Relaxed structures: Cmcm Nb2B3(010) on F-43m CdS(110)

9 cells of Nb2B3(010) on 4 of CdS(110), with [10-3] along [1-1-1]; the film is strained by +2.5% and +2.2% in the plane and −1.0% along its normal. The learned potential PET-MAD placed the film on the substrate, for up to three pairs of terminations. DFT then relaxed up to 6 Å on each side of the interface, with the rest of the substrate held and the rest of the film rigid, and the same atoms of each slab alone.

The interface (108 B, 44 Cd, 72 Nb and 44 S atoms), relaxed in r2SCAN+rVV10:
268
Lattice="8.2902 5.862 0 -8.2902 5.862 0 0 0 53.76" pbc="T T F"
S -2.065 1.59 6.76
S 2.08 1.59 6.76
S -2.065 7.452 6.76
S 2.08 7.452 6.76
Cd 0.007 0.443 7.409
Cd -4.138 6.305 7.409
Cd 0.007 6.305 7.409
Cd 4.152 6.305 7.409
Cd -2.067 2.965 8.857
Cd 2.078 2.965 8.857
Cd -2.067 8.827 8.857
Cd 2.078 8.827 8.857
S -4.14 4.418 9.026
S 0.006 4.418 9.026
S 4.151 4.418 9.026
S 0.005 10.28 9.026
S -2.069 1.511 10.997
S 2.076 1.511 10.997
S -2.069 7.373 10.997
S 2.076 7.373 10.997
Cd 0.003 0.048 11.091
Cd -4.142 5.91 11.091
Cd 0.003 5.91 11.091
Cd 4.149 5.91 11.091
Cd -2.072 2.931 13.102
Cd 2.072 2.931 13.102
S -4.145 4.396 13.102
S 0 4.396 13.102
S 4.145 4.396 13.102
Cd -2.073 8.793 13.102
Cd 2.072 8.793 13.102
S 0 10.258 13.102
Cd 0 0 15.174
S -2.073 1.466 15.174
S 2.073 1.466 15.174
Cd -4.145 5.862 15.174
Cd 0 5.862 15.174
Cd 4.145 5.862 15.174
S -2.072 7.327 15.174
S 2.072 7.327 15.174
Cd -2.072 2.931 17.247
Cd 2.072 2.931 17.247
S -4.145 4.396 17.247
S 0 4.396 17.247
S 4.145 4.396 17.247
Cd -2.073 8.793 17.247
Cd 2.072 8.793 17.247
S 0 10.258 17.247
Cd 0 0 19.319
S -2.073 1.466 19.319
S 2.073 1.466 19.319
Cd -4.145 5.862 19.319
Cd 0 5.862 19.319
Cd 4.145 5.862 19.319
S -2.072 7.327 19.319
S 2.072 7.327 19.319
Cd -2.072 2.931 21.392
Cd 2.072 2.931 21.392
S -4.145 4.396 21.392
S 0 4.396 21.392
S 4.145 4.396 21.392
Cd -2.073 8.793 21.392
Cd 2.072 8.793 21.392
S 0 10.258 21.392
Cd -0.011 0.122 23.317
Cd -4.065 5.931 23.38
Cd 4.087 5.896 23.443
S -6.178 7.313 23.415
Cd 0.032 5.783 23.529
S -1.989 7.344 23.481
S 6.18 7.337 23.452
S 2.041 7.377 23.56
S 0.052 10.389 25.338
S 4.086 4.329 25.42
S -3.985 4.402 25.37
Cd -2.036 8.957 25.44
Cd 2.022 2.82 25.514
Cd -2.014 2.837 25.587
S 0.025 4.356 25.648
Cd 2.133 8.961 25.574
Cd 0.793 6.275 27.337
Cd -3.529 5.786 27.428
S 6.079 7.124 27.637
S -5.664 7.331 27.613
S -1.12 7.922 27.617
Cd -0.192 11.455 27.581
Cd 3.377 5.091 27.74
S 2.307 9.303 28.217
Nb -0.075 9.17 29.638
Nb -1.06 2.035 29.709
Nb 3.518 2.659 29.668
Nb -3.848 3.965 29.727
Nb 5.443 5.395 29.706
Nb -6.498 5.927 29.654
Nb -1.881 6.616 29.661
Nb 2.633 7.283 29.713
Nb 0.821 4.623 29.776
B -1.487 4.309 30.43
B 7.749 5.616 30.446
B -2.443 8.92 30.424
B 1.25 2.363 30.452
B 3.129 4.967 30.474
B -4.224 6.261 30.456
B 0.375 6.918 30.475
B 4.923 7.601 30.503
B 2.183 9.545 30.616
B 0.367 1.053 31.323
B -0.553 5.61 31.349
B -3.317 7.583 31.302
B -1.482 10.19 31.318
B -2.404 3.025 31.357
B 2.198 3.67 31.353
B -5.166 4.982 31.368
B 4.04 6.267 31.357
B 1.268 8.23 31.363
Nb -1.028 7.915 32.25
Nb -0.102 3.349 32.303
Nb 4.507 3.995 32.277
Nb -2.865 5.29 32.275
Nb 1.746 5.952 32.286
Nb 6.353 6.608 32.264
Nb -5.622 7.256 32.256
Nb 3.592 8.553 32.311
Nb 0.8 10.532 32.3
B -3.323 7.583 33.145
B 0.365 1.061 33.159
B -2.405 3.025 33.17
B 2.206 3.668 33.165
B -5.163 4.981 33.172
B -0.568 5.627 33.163
B 4.046 6.274 33.169
B 1.268 8.233 33.173
B -1.486 10.185 33.152
B 1.285 2.363 34.048
B -4.243 6.28 34.041
B 0.355 6.932 34.047
B -2.4 8.881 34.04
B -1.487 4.327 34.053
B 3.124 4.971 34.051
B 7.723 5.629 34.05
B 4.973 7.574 34.054
B 2.194 9.539 34.053
Nb -1.02 2.042 34.932
Nb 3.585 2.693 34.932
Nb -3.784 3.996 34.932
Nb 0.822 4.647 34.932
Nb 5.428 5.299 34.932
Nb -6.547 5.95 34.932
Nb -1.942 6.601 34.932
Nb 2.664 7.253 34.932
Nb -0.099 9.207 34.932
B 1.281 2.368 35.838
B -1.483 4.322 35.838
B 3.123 4.974 35.838
B 7.729 5.625 35.838
B -4.246 6.276 35.838
B 0.36 6.928 35.838
B 4.965 7.579 35.838
B -2.404 8.882 35.838
B 2.202 9.533 35.838
B 0.359 1.067 36.803
B -2.404 3.021 36.803
B 2.201 3.672 36.803
B -5.168 4.975 36.803
B -0.562 5.626 36.803
B 4.044 6.277 36.803
B -3.325 7.58 36.803
B 1.28 8.231 36.803
B -1.483 10.185 36.803
Nb -0.101 3.347 37.507
Nb 4.505 3.998 37.507
Nb -2.864 5.301 37.507
Nb 1.741 5.952 37.507
Nb 6.347 6.603 37.507
Nb -5.628 7.255 37.507
Nb -1.022 7.906 37.507
Nb 3.583 8.557 37.507
Nb 0.82 10.511 37.507
Nb 0.358 1.067 39.349
Nb -2.405 3.021 39.349
Nb 2.201 3.672 39.349
Nb -5.168 4.975 39.349
Nb -0.563 5.626 39.349
Nb 4.043 6.277 39.349
Nb -3.326 7.58 39.349
Nb 1.279 8.231 39.349
Nb -1.484 10.185 39.349
B -0.102 3.345 40.053
B 4.504 3.997 40.053
B -2.865 5.299 40.053
B 1.74 5.951 40.053
B 6.346 6.602 40.053
B -5.629 7.253 40.053
B -1.023 7.905 40.053
B 3.583 8.556 40.053
B 0.819 10.51 40.053
B -1.022 2.042 41.017
B 3.584 2.694 41.017
B -3.785 3.996 41.017
B 0.821 4.648 41.017
B 5.426 5.299 41.017
B -6.548 5.95 41.017
B -1.943 6.602 41.017
B 2.663 7.253 41.017
B -0.101 9.207 41.017
Nb 1.283 2.367 41.922
Nb -1.481 4.321 41.922
Nb 3.125 4.972 41.922
Nb 7.73 5.624 41.922
Nb -4.244 6.275 41.922
Nb 0.362 6.926 41.922
Nb 4.967 7.578 41.922
Nb -2.402 8.88 41.922
Nb 2.204 9.532 41.922
B -1.022 2.04 42.787
B 3.584 2.692 42.787
B -3.785 3.994 42.787
B 0.82 4.646 42.787
B 5.426 5.297 42.787
B -6.549 5.948 42.787
B -1.943 6.6 42.787
B 2.662 7.251 42.787
B -0.101 9.205 42.787
B -0.1 3.343 43.674
B 4.505 3.994 43.674
B -2.864 5.297 43.674
B 1.742 5.948 43.674
B 6.348 6.6 43.674
B -5.627 7.251 43.674
B -1.021 7.902 43.674
B 3.584 8.554 43.674
B 0.821 10.508 43.674
Nb 0.362 1.065 44.556
Nb -2.401 3.019 44.556
Nb 2.204 3.67 44.556
Nb -5.165 4.973 44.556
Nb -0.559 5.624 44.556
Nb 4.046 6.276 44.556
Nb -3.323 7.578 44.556
Nb 1.283 8.23 44.556
Nb -1.48 10.184 44.556
B -0.1 3.344 45.455
B 4.506 3.995 45.455
B -2.863 5.298 45.455
B 1.743 5.949 45.455
B 6.348 6.601 45.455
B -5.626 7.252 45.455
B -1.021 7.903 45.455
B 3.585 8.555 45.455
B 0.822 10.509 45.455
B -1.021 2.041 46.39
B 3.585 2.692 46.39
B -3.784 3.995 46.39
B 0.822 4.646 46.39
B 5.427 5.298 46.39
B -6.547 5.949 46.39
B -1.942 6.601 46.39
B 2.664 7.252 46.39
B -0.099 9.206 46.39
Nb 1.281 2.367 47.062
Nb -1.482 4.321 47.062
Nb 3.123 4.973 47.062
Nb 7.729 5.624 47.062
Nb -4.246 6.275 47.062
Nb 0.36 6.926 47.062
Nb 4.966 7.578 47.062
Nb -2.403 8.88 47.062
Nb 2.202 9.532 47.062

The strained slab of Cmcm Nb2B3(010) alone (108 B and 72 Nb atoms), relaxed in r2SCAN+rVV10:
180
Lattice="8.2902 5.862 0 -8.2902 5.862 0 0 0 30.72" pbc="T T F"
Nb -1.026 2.053 6.688
Nb 3.58 2.704 6.688
Nb -3.789 4.007 6.688
Nb 0.817 4.659 6.688
Nb 5.422 5.31 6.688
Nb -6.552 5.962 6.688
Nb -1.947 6.613 6.688
Nb 2.659 7.264 6.688
Nb -0.105 9.218 6.688
B 1.277 2.379 7.355
B -1.486 4.333 7.355
B 3.12 4.984 7.355
B 7.725 5.636 7.355
B -4.25 6.287 7.355
B 0.356 6.938 7.355
B 4.962 7.59 7.355
B -2.407 8.892 7.355
B 2.199 9.544 7.355
B 0.356 1.076 8.265
B -2.407 3.03 8.265
B 2.198 3.682 8.265
B -5.171 4.984 8.265
B -0.565 5.636 8.265
B 4.041 6.287 8.265
B -3.328 7.59 8.265
B 1.277 8.241 8.265
B -1.486 10.195 8.265
Nb -0.104 3.356 9.211
Nb 4.502 4.008 9.211
Nb -2.867 5.31 9.211
Nb 1.738 5.962 9.211
Nb 6.344 6.613 9.211
Nb -5.631 7.264 9.211
Nb -1.025 7.916 9.211
Nb 3.58 8.567 9.211
Nb 0.817 10.521 9.211
B 0.356 1.076 10.097
B -2.407 3.03 10.097
B 2.199 3.682 10.097
B -5.17 4.984 10.096
B -0.565 5.636 10.097
B 4.041 6.287 10.097
B -3.328 7.59 10.097
B 1.277 8.241 10.096
B -1.486 10.195 10.097
B 1.277 2.379 10.977
B -1.486 4.333 10.977
B 3.12 4.984 10.977
B 7.725 5.636 10.977
B -4.249 6.287 10.977
B 0.356 6.938 10.977
B 4.962 7.59 10.977
B -2.407 8.892 10.977
B 2.199 9.544 10.977
Nb -1.025 2.053 11.865
Nb 3.581 2.704 11.865
Nb -3.788 4.007 11.865
Nb 0.817 4.658 11.865
Nb 5.423 5.31 11.865
Nb -6.552 5.961 11.865
Nb -1.946 6.612 11.865
Nb 2.659 7.264 11.865
Nb -0.104 9.218 11.865
B 1.276 2.38 12.771
B -1.487 4.333 12.771
B 3.118 4.985 12.771
B 7.724 5.636 12.771
B -4.251 6.287 12.771
B 0.355 6.939 12.771
B 4.961 7.59 12.771
B -2.408 8.893 12.771
B 2.197 9.544 12.771
B 0.354 1.078 13.735
B -2.409 3.032 13.735
B 2.197 3.683 13.735
B -5.172 4.986 13.735
B -0.567 5.637 13.735
B 4.039 6.288 13.735
B -3.33 7.591 13.735
B 1.276 8.242 13.735
B -1.488 10.197 13.735
Nb -0.106 3.358 14.439
Nb 4.5 4.009 14.439
Nb -2.869 5.312 14.439
Nb 1.736 5.963 14.439
Nb 6.342 6.614 14.439
Nb -5.633 7.266 14.439
Nb -1.027 7.917 14.439
Nb 3.579 8.568 14.439
Nb 0.815 10.522 14.439
Nb 0.354 1.078 16.282
Nb -2.41 3.032 16.282
Nb 2.196 3.683 16.282
Nb -5.173 4.986 16.282
Nb -0.567 5.637 16.282
Nb 4.038 6.288 16.282
Nb -3.331 7.591 16.282
Nb 1.275 8.242 16.282
Nb -1.488 10.196 16.282
B -0.107 3.356 16.985
B 4.499 4.008 16.985
B -2.87 5.31 16.985
B 1.736 5.962 16.985
B 6.341 6.613 16.985
B -5.633 7.264 16.985
B -1.028 7.916 16.985
B 3.578 8.567 16.985
B 0.815 10.521 16.985
B -1.026 2.054 17.949
B 3.579 2.705 17.949
B -3.79 4.008 17.949
B 0.816 4.659 17.949
B 5.422 5.31 17.949
B -6.553 5.962 17.949
B -1.947 6.613 17.949
B 2.658 7.264 17.949
B -0.105 9.218 17.949
Nb 1.278 2.378 18.854
Nb -1.485 4.332 18.854
Nb 3.12 4.984 18.854
Nb 7.726 5.635 18.854
Nb -4.249 6.286 18.854
Nb 0.357 6.937 18.854
Nb 4.963 7.589 18.854
Nb -2.407 8.892 18.854
Nb 2.199 9.543 18.854
B -1.027 2.051 19.72
B 3.579 2.703 19.72
B -3.79 4.005 19.72
B 0.815 4.657 19.72
B 5.421 5.308 19.72
B -6.553 5.959 19.72
B -1.948 6.611 19.72
B 2.658 7.262 19.72
B -0.106 9.216 19.72
B -0.105 3.354 20.606
B 4.501 4.005 20.606
B -2.868 5.308 20.606
B 1.737 5.96 20.606
B 6.343 6.611 20.606
B -5.631 7.262 20.606
B -1.026 7.913 20.606
B 3.58 8.565 20.606
B 0.816 10.519 20.606
Nb 0.357 1.076 21.488
Nb -2.406 3.03 21.488
Nb 2.2 3.681 21.488
Nb -5.17 4.984 21.488
Nb -0.564 5.635 21.488
Nb 4.042 6.287 21.488
Nb -3.327 7.589 21.488
Nb 1.278 8.241 21.488
Nb -1.485 10.195 21.488
B -0.104 3.355 22.387
B 4.501 4.006 22.387
B -2.867 5.309 22.387
B 1.738 5.96 22.387
B 6.344 6.612 22.387
B -5.631 7.263 22.387
B -1.025 7.914 22.387
B 3.58 8.566 22.387
B 0.817 10.52 22.387
B -1.025 2.052 23.322
B 3.58 2.703 23.322
B -3.789 4.006 23.322
B 0.817 4.657 23.322
B 5.423 5.309 23.322
B -6.552 5.96 23.322
B -1.946 6.612 23.322
B 2.659 7.263 23.322
B -0.104 9.217 23.322
Nb 1.277 2.378 23.995
Nb -1.487 4.332 23.995
Nb 3.119 4.984 23.995
Nb 7.724 5.635 23.995
Nb -4.25 6.286 23.995
Nb 0.355 6.938 23.995
Nb 4.961 7.589 23.995
Nb -2.408 8.892 23.995
Nb 2.198 9.543 23.995
